Relaxed structures: R-3m RbNdSe2(0001) on I-42d CuBS2(103)

8 cells of RbNdSe2(0001) on 3 of CuBS2(103), with [5-1-40] along [3-3-1]; the film is strained by +0.3% and −0.8% in the plane and +0.3% along its normal. The learned potential PET-MAD placed the film on the substrate, for up to three pairs of terminations. DFT then relaxed up to 6 Å on each side of the interface, with the rest of the substrate held and the rest of the film rigid, and the same atoms of each slab alone.

The interface (42 B, 42 Cu, 24 Nd, 24 Rb, 84 S and 48 Se atoms), relaxed in r2SCAN+rVV10:
264
Lattice="-7.4615 -8.7166 0 7.4615 -8.7166 0 0 0 56" pbc="T T F"
S -0.737 -15.141 6.54
S -3.224 -6.425 6.54
S 1.751 -6.425 6.54
Cu -2.365 -13.799 6.783
Cu 2.61 -13.799 6.783
Cu 0.122 -5.083 6.783
S -3.823 -10.087 6.922
S 1.152 -10.087 6.922
S 6.126 -10.087 6.922
Cu -4.576 -8.035 7.297
Cu 0.398 -8.035 7.297
Cu 5.373 -8.035 7.297
S 0.986 -13.021 7.919
S -1.501 -4.304 7.919
S 3.473 -4.304 7.919
B -4.598 -11.277 7.979
B 0.377 -11.277 7.979
B -2.111 -2.56 7.979
B -0.042 -14.72 8.246
B -2.529 -6.004 8.246
B 2.445 -6.004 8.246
Cu -2.608 -9.329 8.738
Cu 2.366 -9.329 8.738
S -6.229 -7.434 8.707
S -1.255 -7.434 8.707
S 3.719 -7.434 8.707
Cu -0.121 -0.612 8.738
S -0.96 -10.918 9.247
S 4.014 -10.918 9.247
S 1.527 -2.201 9.247
Cu -2.474 -12.577 9.539
Cu 2.5 -12.577 9.539
Cu 0.013 -3.861 9.539
S -1.236 -14.459 9.765
S -3.723 -5.742 9.765
S 1.251 -5.742 9.765
B -4.991 -7.168 10.191
B -0.017 -7.168 10.191
B 4.957 -7.168 10.191
S -3.981 -8.805 10.512
S 0.994 -8.805 10.512
S 5.968 -8.805 10.512
B -4.977 -10.432 10.872
B -0.003 -10.432 10.872
B 4.972 -10.432 10.872
S -3.726 -11.868 11.303
S 1.248 -11.868 11.303
S -1.239 -3.151 11.303
Cu 0.002 -13.741 11.498
Cu -2.485 -5.024 11.498
Cu 2.489 -5.024 11.498
S 1.506 -15.386 11.812
S -0.981 -6.669 11.812
S 3.994 -6.669 11.812
Cu 0 -17.032 12.133
Cu -2.487 -8.316 12.133
Cu 2.487 -8.316 12.133
S -1.244 -10.188 12.319
S 3.731 -10.188 12.319
S 1.244 -1.471 12.319
B -2.487 -11.61 12.776
B 2.487 -11.61 12.776
B 0 -2.893 12.776
S -1.507 -13.256 13.098
S 3.468 -13.256 13.098
S 0.981 -4.54 13.098
B -4.974 -6.187 13.419
B 0 -6.187 13.419
B 4.974 -6.187 13.419
S -3.731 -7.609 13.876
S 1.244 -7.609 13.876
S 6.218 -7.609 13.876
Cu -4.974 -9.48 14.062
Cu 0 -9.48 14.062
Cu 4.974 -9.48 14.062
S -3.468 -11.127 14.383
S 1.506 -11.127 14.383
S -0.981 -2.411 14.383
Cu 0 -12.774 14.705
Cu -2.487 -4.058 14.705
Cu 2.487 -4.058 14.705
S 1.244 -14.646 14.89
S -1.244 -5.93 14.89
S 3.731 -5.93 14.89
B 0 -16.068 15.348
B -2.487 -7.351 15.348
B 2.487 -7.351 15.348
S -6.481 -8.998 15.669
S -1.507 -8.998 15.669
S 3.468 -8.998 15.669
B -2.487 -10.645 15.991
B 2.487 -10.645 15.991
B 0 -1.929 15.991
S -1.244 -12.067 16.448
S 3.731 -12.067 16.448
S 1.244 -3.35 16.448
Cu -2.487 -13.939 16.633
Cu 2.487 -13.939 16.633
Cu 0 -5.222 16.633
S -0.981 -15.586 16.955
S -3.468 -6.869 16.955
S 1.507 -6.869 16.955
Cu -4.974 -8.516 17.276
Cu 0 -8.516 17.276
Cu 4.974 -8.516 17.276
S -3.731 -10.388 17.462
S 1.244 -10.388 17.462
S -1.244 -1.672 17.462
B 0 -11.81 17.919
B -2.487 -3.093 17.919
B 2.487 -3.093 17.919
S 0.981 -13.457 18.241
S -1.507 -4.74 18.241
S 3.468 -4.74 18.241
B -0.004 -15.105 18.571
B -2.491 -6.388 18.568
B 2.485 -6.389 18.569
S -6.236 -7.827 18.994
S -1.26 -7.832 18.987
S 3.717 -7.829 18.996
Cu -2.507 -9.691 19.207
Cu 2.47 -9.688 19.207
Cu -0.029 -0.964 19.212
S -0.982 -11.316 19.521
S 3.984 -11.318 19.527
S 1.491 -2.596 19.516
Cu -2.495 -12.963 19.912
Cu 2.47 -12.969 19.911
Cu -0.003 -4.252 19.903
S -1.262 -14.867 20.047
S -3.749 -6.151 20.041
S 1.228 -6.151 20.041
B -5.015 -7.584 20.464
B -0.039 -7.587 20.45
B 4.934 -7.587 20.467
S -3.983 -9.201 20.822
S 1.01 -9.194 20.835
S 5.973 -9.2 20.846
B -5.003 -10.79 21.122
B -0.003 -10.784 21.118
B 4.959 -10.794 21.132
S -3.86 -12.337 21.573
S 1.14 -12.34 21.605
S -1.347 -3.618 21.58
Cu -0.119 -14.225 21.907
Cu -2.59 -5.485 21.885
Cu 2.38 -5.528 21.902
S -5.93 -7.099 22.08
S -0.965 -7.087 22.054
S 4.038 -7.09 22.094
B -2.283 -12.189 22.478
B 2.716 -12.225 22.523
B 0.229 -3.499 22.506
S 3.716 -10.665 22.632
S -1.278 -10.64 22.576
Cu 2.424 -8.755 22.618
Cu -2.56 -8.743 22.567
S 1.233 -1.955 22.627
Cu -0.047 -0.068 22.602
B 5.478 -6.618 23.246
B -4.535 -6.694 23.297
B 0.44 -6.687 23.254
S -1.585 -13.524 23.55
S -4.058 -4.888 23.563
S 0.898 -4.887 23.556
S -3.737 -7.888 24.304
S 1.154 -7.908 24.312
S 6.331 -7.735 24.297
Rb 3.472 -6.12 26.013
Rb -1.477 -10.469 26.057
Rb 5.839 -10.418 26.081
Rb -1.537 -6.097 26.125
Se 0.938 -14.805 28.237
Se -2.805 -12.651 28.242
Se -2.764 -8.285 28.248
Se -2.785 -3.906 28.244
Se 0.922 -1.755 28.233
Se 0.952 -10.426 28.255
Se 4.649 -8.248 28.284
Se 0.972 -6.085 28.286
Nd -0.268 -16.968 29.79
Nd -0.27 -12.648 29.791
Nd -4.046 -10.452 29.798
Nd 3.42 -10.45 29.835
Nd -4.063 -6.098 29.801
Nd -0.281 -8.281 29.863
Nd 3.443 -6.084 29.943
Nd -0.287 -3.896 29.858
Se -1.507 -14.805 31.484
Se 2.206 -12.633 31.465
Se -1.544 -10.465 31.458
Se 5.927 -10.435 31.468
Se -5.254 -8.278 31.457
Se 2.203 -8.278 31.506
Se -1.546 -6.09 31.468
Se 2.201 -3.892 31.497
Rb 0.971 -14.807 33.813
Rb -2.76 -12.628 33.813
Rb 0.971 -10.449 33.813
Rb -2.76 -8.269 33.813
Rb 4.702 -8.269 33.813
Rb 0.971 -6.09 33.813
Rb -2.76 -3.911 33.813
Rb 0.971 -1.732 33.813
Se -0.278 -16.988 36.171
Se -0.278 -12.629 36.171
Se -4.009 -10.45 36.171
Se 3.453 -10.45 36.171
Se -0.278 -8.271 36.171
Se -4.009 -6.092 36.171
Se 3.453 -6.092 36.171
Se -0.278 -3.913 36.171
Nd -1.517 -14.807 37.786
Nd 2.214 -12.628 37.786
Nd -1.517 -10.449 37.786
Nd 5.945 -10.449 37.786
Nd -5.247 -8.27 37.786
Nd 2.214 -8.27 37.786
Nd -1.517 -6.091 37.786
Nd 2.214 -3.912 37.786
Se 0.976 -14.806 39.406
Se -2.755 -12.627 39.406
Se 0.976 -10.448 39.406
Se -2.755 -8.269 39.406
Se 4.707 -8.269 39.406
Se 0.976 -6.09 39.406
Se -2.755 -3.911 39.406
Se 0.976 -1.732 39.406
Rb -0.273 -16.986 41.762
Rb -0.273 -12.628 41.762
Rb -4.003 -10.449 41.762
Rb 3.458 -10.449 41.762
Rb -0.273 -8.269 41.762
Rb -4.003 -6.09 41.762
Rb 3.458 -6.09 41.762
Rb -0.273 -3.911 41.762
Se -1.521 -14.809 44.119
Se 2.209 -12.629 44.119
Se -1.521 -10.45 44.119
Se 5.94 -10.45 44.119
Se -5.252 -8.271 44.119
Se 2.209 -8.271 44.119
Se -1.521 -6.092 44.119
Se 2.209 -3.913 44.119
Nd 0.99 -14.808 45.789
Nd -2.778 -12.628 45.77
Nd 0.99 -10.45 45.789
Nd -2.778 -8.27 45.77
Nd 4.683 -8.27 45.77
Nd 0.99 -6.092 45.789
Nd -2.778 -3.911 45.77
Nd 0.99 -1.733 45.789
Se -0.261 -16.984 47.447
Se -0.261 -12.626 47.447
Se -3.999 -10.447 47.419
Se 3.463 -10.447 47.419
Se -0.261 -8.267 47.447
Se -3.999 -6.088 47.419
Se 3.463 -6.089 47.419
Se -0.261 -3.909 47.447
Rb -1.524 -14.806 49.488
Rb -1.524 -10.447 49.488
Rb 5.938 -10.447 49.488
Rb -1.524 -6.089 49.488

The strained slab of R-3m RbNdSe2(0001) alone (24 Nd, 24 Rb and 48 Se atoms), relaxed in r2SCAN+rVV10:
96
Lattice="-7.4615 -8.7166 0 7.4615 -8.7166 0 0 0 38.4" pbc="T T F"
Rb -1.567 -14.802 7.62
Rb -1.567 -10.443 7.62
Rb 5.895 -10.443 7.62
Rb -1.567 -6.085 7.62
Se 0.911 -14.801 9.645
Se -2.821 -12.622 9.618
Se 0.911 -10.443 9.645
Se -2.821 -8.264 9.618
Se 4.641 -8.264 9.618
Se 0.911 -6.084 9.645
Se -2.821 -3.905 9.618
Se 0.911 -1.726 9.645
Nd -4.081 -10.443 11.231
Nd 3.381 -10.443 11.231
Nd -4.081 -6.085 11.231
Nd 3.381 -6.085 11.231
Nd -0.303 -16.98 11.261
Nd -0.303 -12.622 11.261
Nd -0.304 -8.264 11.261
Nd -0.304 -3.905 11.261
Se -1.579 -14.801 12.86
Se 2.186 -12.622 12.86
Se -1.579 -10.443 12.86
Se 5.882 -10.443 12.86
Se -5.276 -8.264 12.86
Se 2.186 -8.264 12.86
Se -1.579 -6.084 12.86
Se 2.186 -3.905 12.86
Rb 0.935 -14.801 15.213
Rb -2.796 -12.622 15.213
Rb 0.935 -10.443 15.213
Rb -2.796 -8.264 15.213
Rb 4.666 -8.264 15.213
Rb 0.935 -6.085 15.213
Rb -2.796 -3.905 15.213
Rb 0.935 -1.726 15.213
Se -0.314 -16.982 17.57
Se -0.313 -12.623 17.57
Se -4.044 -10.444 17.57
Se 3.417 -10.444 17.57
Se -0.314 -8.265 17.57
Se -4.044 -6.086 17.57
Se 3.417 -6.086 17.57
Se -0.314 -3.907 17.57
Nd -1.552 -14.801 19.186
Nd 2.178 -12.622 19.186
Nd -1.552 -10.443 19.186
Nd 5.909 -10.443 19.186
Nd -5.283 -8.264 19.186
Nd 2.178 -8.264 19.186
Nd -1.552 -6.085 19.186
Nd 2.178 -3.906 19.186
Se 0.94 -14.801 20.805
Se -2.791 -12.621 20.805
Se 0.94 -10.442 20.805
Se -2.791 -8.263 20.805
Se 4.671 -8.263 20.805
Se 0.94 -6.084 20.805
Se -2.791 -3.905 20.805
Se 0.94 -1.726 20.805
Rb -0.308 -16.98 23.161
Rb -0.308 -12.622 23.161
Rb -4.039 -10.443 23.161
Rb 3.422 -10.443 23.161
Rb -0.308 -8.264 23.161
Rb -4.039 -6.085 23.161
Rb 3.422 -6.085 23.161
Rb -0.308 -3.905 23.161
Se -1.557 -14.803 25.518
Se 2.174 -12.623 25.518
Se -1.557 -10.444 25.518
Se 5.904 -10.444 25.518
Se -5.288 -8.265 25.518
Se 2.174 -8.265 25.518
Se -1.557 -6.086 25.518
Se 2.174 -3.907 25.518
Nd 0.954 -14.802 27.188
Nd -2.814 -12.622 27.169
Nd 0.954 -10.444 27.188
Nd -2.814 -8.264 27.169
Nd 4.648 -8.264 27.169
Nd 0.954 -6.086 27.188
Nd -2.814 -3.905 27.169
Nd 0.954 -1.727 27.188
Se -0.297 -16.978 28.847
Se -0.297 -12.62 28.847
Se -4.035 -10.441 28.819
Se 3.427 -10.441 28.819
Se -0.297 -8.261 28.847
Se -4.035 -6.083 28.819
Se 3.427 -6.083 28.819
Se -0.297 -3.903 28.847
Rb -1.56 -14.8 30.887
Rb -1.56 -10.441 30.887
Rb 5.902 -10.441 30.887
Rb -1.56 -6.083 30.887

The interface (42 B, 42 Cu, 24 Nd, 24 Rb, 84 S and 48 Se atoms), relaxed in r2SCAN+rVV10:
264
Lattice="-7.4615 -8.7166 0 7.4615 -8.7166 0 0 0 57.6" pbc="T T F"
S 1.217 -14.422 7.138
S -1.27 -5.705 7.138
S 3.705 -5.705 7.138
S -6.511 -8.668 7.941
S -1.537 -8.668 7.941
S 3.437 -8.668 7.941
B 0.415 -15.587 8.149
B -2.072 -6.871 8.149
B 2.902 -6.871 8.149
Cu -2.603 -13.538 8.864
Cu 2.371 -13.538 8.864
S -1.256 -11.617 8.85
S 3.719 -11.617 8.85
Cu -0.116 -4.822 8.864
S 1.231 -2.9 8.85
B -2.251 -10.051 8.968
B 2.723 -10.051 8.968
B 0.236 -1.335 8.968
S -0.954 -15.159 9.382
S -3.441 -6.442 9.382
S 1.534 -6.442 9.382
Cu -5.033 -8.044 9.624
Cu -0.059 -8.044 9.624
Cu 4.916 -8.044 9.624
S -3.83 -9.932 9.86
S 1.145 -9.932 9.86
S 6.119 -9.932 9.86
B -4.988 -11.48 10.333
B -0.013 -11.48 10.333
B 4.961 -11.48 10.333
S 1.003 -13.063 10.632
S -1.484 -4.347 10.632
S 3.49 -4.347 10.632
B -0.03 -14.683 10.995
B -2.517 -5.966 10.995
B 2.457 -5.966 10.995
S -6.231 -7.392 11.428
S -1.257 -7.392 11.428
S 3.717 -7.392 11.428
Cu -2.481 -9.3 11.559
Cu 2.493 -9.3 11.559
Cu 0.006 -0.584 11.559
S -0.981 -10.949 11.94
S 3.993 -10.949 11.94
S 1.506 -2.233 11.94
Cu -2.504 -12.574 12.26
Cu 2.47 -12.574 12.26
Cu -0.017 -3.858 12.26
S -1.254 -14.438 12.46
S -3.741 -5.721 12.46
S 1.234 -5.721 12.46
B -4.974 -7.151 12.896
B 0 -7.151 12.896
B 4.974 -7.151 12.896
S -3.994 -8.798 13.217
S 0.981 -8.798 13.217
S 5.955 -8.798 13.217
B -4.974 -10.445 13.539
B 0 -10.445 13.539
B 4.974 -10.445 13.539
S -3.731 -11.867 13.996
S 1.244 -11.867 13.996
S -1.244 -3.15 13.996
Cu 0 -13.739 14.182
Cu -2.487 -5.022 14.182
Cu 2.487 -5.022 14.182
S 1.506 -15.386 14.503
S -0.981 -6.669 14.503
S 3.994 -6.669 14.503
Cu 0 -17.032 14.825
Cu -2.487 -8.316 14.825
Cu 2.487 -8.316 14.825
S -1.244 -10.188 15.01
S 3.731 -10.188 15.01
S 1.244 -1.471 15.01
B -2.487 -11.61 15.467
B 2.487 -11.61 15.467
B 0 -2.893 15.467
S -1.507 -13.256 15.789
S 3.468 -13.256 15.789
S 0.981 -4.54 15.789
B -4.974 -6.187 16.11
B 0 -6.187 16.11
B 4.974 -6.187 16.11
S -3.731 -7.609 16.568
S 1.244 -7.609 16.568
S 6.218 -7.609 16.568
Cu -4.974 -9.48 16.753
Cu 0 -9.48 16.753
Cu 4.974 -9.48 16.753
S -3.468 -11.127 17.075
S 1.506 -11.127 17.075
S -0.981 -2.411 17.075
Cu 0 -12.774 17.396
Cu -2.487 -4.058 17.396
Cu 2.487 -4.058 17.396
S 1.244 -14.646 17.582
S -1.244 -5.93 17.582
S 3.731 -5.93 17.582
B 0 -16.068 18.039
B -2.487 -7.351 18.039
B 2.487 -7.351 18.039
S -6.481 -8.998 18.36
S -1.507 -8.998 18.36
S 3.468 -8.998 18.36
B -2.487 -10.645 18.682
B 2.487 -10.645 18.682
B 0 -1.929 18.682
S -1.244 -12.067 19.139
S 3.731 -12.067 19.139
S 1.244 -3.35 19.139
Cu -2.487 -13.939 19.325
Cu 2.487 -13.939 19.325
Cu 0 -5.222 19.325
S -3.465 -6.858 19.65
S 1.519 -6.854 19.649
S -0.975 -15.57 19.655
Cu 0.021 -8.512 19.945
Cu 4.995 -8.514 19.949
Cu -4.969 -8.509 19.964
S -3.726 -10.383 20.164
S 1.247 -10.387 20.163
S -1.239 -1.669 20.165
B -0.008 -11.824 20.592
B -2.495 -3.106 20.591
B 2.484 -3.106 20.587
S 1.006 -13.441 20.962
S -1.481 -4.725 20.955
S 3.503 -4.723 20.957
B -0.003 -15.079 21.278
B -2.49 -6.363 21.261
B 2.504 -6.366 21.261
S -6.208 -7.789 21.702
S -1.214 -7.788 21.678
S 3.759 -7.805 21.686
Cu -2.445 -9.675 21.927
Cu 2.522 -9.686 21.913
Cu 0.023 -0.962 21.931
S -0.955 -11.343 22.231
S 4.023 -11.338 22.229
S 1.525 -2.623 22.218
Cu -2.586 -12.952 22.744
S 1.273 -6.104 22.743
Cu -0.086 -4.228 22.726
S -1.229 -14.823 22.783
Cu 2.355 -12.924 22.762
S -3.725 -6.094 22.758
B -5.026 -7.515 23.223
B -0.003 -7.535 23.191
B 4.948 -7.544 23.193
B -4.613 -10.966 23.467
B 0.381 -10.978 23.488
B 5.36 -10.967 23.471
S -4 -9.219 23.509
S 1.017 -9.23 23.522
S 5.992 -9.219 23.56
Cu -2 -5.506 24.098
Cu 0.418 -14.217 24.229
Cu 2.882 -5.499 24.202
Cu -2.287 -8.386 24.438
S -3.822 -12.151 24.544
S 1.152 -12.147 24.592
S -1.306 -3.432 24.553
Cu 0.117 -17.15 24.759
Cu 2.473 -8.338 24.797
S -0.653 -7.109 24.917
S 4.233 -7.146 24.896
S -5.669 -7.116 24.952
Rb 4.797 -9.777 27.124
Rb -2.558 -13.795 27.232
Rb -2.959 -9.684 27.215
Rb -3.051 -5.326 27.158
Se -0.332 -9.659 29.235
Se 3.472 -7.458 29.151
Se -0.349 -5.288 29.213
Se -0.221 -13.989 29.322
Se -4.028 -11.814 29.313
Se 3.43 -11.828 29.268
Se -4.056 -7.475 29.314
Se -0.255 -0.92 29.255
Nd 2.181 -9.622 30.778
Nd -1.51 -7.465 30.845
Nd 5.954 -7.463 30.841
Nd 2.162 -5.307 30.777
Nd -1.504 -3.11 30.848
Nd 2.204 -13.993 30.913
Nd -1.498 -11.814 30.904
Nd -5.284 -9.649 30.9
Se 4.677 -9.634 32.448
Se 0.986 -7.466 32.45
Se 0.961 -16.18 32.513
Se -2.798 -14.017 32.457
Se 0.996 -11.783 32.495
Se -2.763 -9.636 32.506
Se -2.743 -5.28 32.499
Se 0.972 -3.139 32.478
Rb -0.261 -14 34.82
Rb -3.992 -11.821 34.82
Rb 3.47 -11.821 34.82
Rb -0.261 -9.642 34.82
Rb -3.992 -7.463 34.82
Rb 3.47 -7.463 34.82
Rb -0.261 -5.283 34.82
Rb -0.261 -0.925 34.82
Se 2.221 -14.002 37.177
Se -1.51 -11.822 37.177
Se -5.241 -9.643 37.177
Se 2.221 -9.643 37.177
Se -1.51 -7.464 37.177
Se 5.952 -7.464 37.177
Se 2.221 -5.285 37.177
Se -1.51 -3.106 37.177
Nd 0.982 -16.179 38.793
Nd -2.749 -14 38.793
Nd 0.982 -11.821 38.793
Nd -2.749 -9.642 38.793
Nd 4.713 -9.642 38.793
Nd 0.982 -7.463 38.793
Nd -2.749 -5.284 38.793
Nd 0.982 -3.105 38.793
Se -0.256 -14 40.412
Se -3.987 -11.82 40.412
Se 3.475 -11.82 40.412
Se -0.256 -9.641 40.412
Se -3.987 -7.462 40.412
Se 3.475 -7.462 40.412
Se -0.256 -5.283 40.412
Se -0.256 -0.925 40.412
Rb 2.226 -14 42.768
Rb -1.505 -11.821 42.768
Rb -5.235 -9.642 42.768
Rb 2.226 -9.642 42.768
Rb -1.505 -7.463 42.768
Rb 5.957 -7.463 42.768
Rb 2.226 -5.283 42.768
Rb -1.505 -3.104 42.768
Se 0.977 -16.181 45.126
Se -2.753 -14.002 45.126
Se 0.977 -11.822 45.126
Se -2.753 -9.643 45.126
Se 4.708 -9.643 45.126
Se 0.977 -7.464 45.126
Se -2.753 -5.285 45.126
Se 0.977 -3.106 45.126
Nd -0.242 -14.001 46.796
Nd -4.01 -11.821 46.776
Nd 3.451 -11.821 46.776
Nd -0.242 -9.643 46.796
Nd -4.01 -7.463 46.776
Nd 3.451 -7.463 46.776
Nd -0.242 -5.285 46.796
Nd -0.242 -0.926 46.796
Se 2.23 -13.998 48.426
Se -5.231 -9.64 48.426
Se 2.231 -9.64 48.426
Se 2.231 -5.282 48.426
Se -1.493 -11.819 48.454
Se -1.493 -7.46 48.454
Se 5.968 -7.46 48.454
Se -1.493 -3.102 48.454
Rb -2.756 -13.999 50.495
Rb -2.756 -9.64 50.495
Rb 4.706 -9.64 50.495
Rb -2.756 -5.282 50.495
